Relaxed structures: P-3m1 ZrS2(0001) on Fm-3m SnTe(100)

5 cells of ZrS2(0001) on 3 of SnTe(100), with [1-100] along [001]; the film is strained by +3.4% and −0.5% in the plane and −0.6% along its normal. The learned potential PET-MAD placed the film on the substrate, for up to three pairs of terminations. DFT then relaxed up to 6 Å on each side of the interface, with the rest of the substrate held and the rest of the film rigid, and the same atoms of each slab alone.

The strained slab of P-3m1 ZrS2(0001) alone (40 S and 20 Zr atoms), relaxed in r2SCAN+rVV10:
60
Lattice="4.4811 4.4811 0 -8.9622 4.4811 0 0 0 33.6" pbc="T T F"
S -1.695 3.046 6.717
S 1.891 3.942 6.716
S -7.968 4.837 6.715
S -4.382 5.734 6.717
S -0.798 6.63 6.717
Zr 0.385 2.428 8.128
Zr -5.889 4.221 8.131
Zr -2.302 5.118 8.134
Zr 1.282 6.014 8.136
Zr -4.993 7.804 8.133
S -1.121 0.931 9.546
S -3.811 3.619 9.547
S -0.226 4.514 9.546
S -6.5 6.308 9.546
S -2.914 7.205 9.546
S -1.741 3.006 12.475
S 1.844 3.902 12.475
S -8.014 4.798 12.475
S -4.429 5.695 12.475
S -0.845 6.591 12.475
Zr 0.341 2.401 13.893
Zr -5.932 4.194 13.893
Zr -2.348 5.09 13.893
Zr 1.237 5.986 13.893
Zr -5.036 7.779 13.893
S -1.165 0.898 15.31
S -3.853 3.586 15.31
S -0.268 4.482 15.31
S -6.542 6.275 15.31
S -2.957 7.171 15.31
S -1.741 3.006 18.297
S 1.844 3.902 18.297
S -8.014 4.798 18.297
S -4.429 5.695 18.297
S -0.845 6.591 18.297
Zr 0.341 2.401 19.715
Zr -5.932 4.194 19.715
Zr -2.348 5.09 19.715
Zr 1.237 5.986 19.715
Zr -5.036 7.779 19.715
S -1.165 0.898 21.133
S -3.853 3.586 21.133
S -0.268 4.482 21.133
S -6.542 6.275 21.133
S -2.957 7.171 21.133
S -1.769 2.982 24.054
S 1.816 3.878 24.054
S -8.043 4.774 24.054
S -4.458 5.67 24.054
S -0.873 6.566 24.054
Zr 0.308 2.367 25.469
Zr -5.966 4.159 25.469
Zr -2.381 5.056 25.469
Zr 1.204 5.952 25.469
Zr -5.069 7.744 25.469
S -1.197 0.868 26.885
S -3.885 3.556 26.885
S -0.3 4.452 26.885
S -6.574 6.245 26.885
S -2.989 7.141 26.885
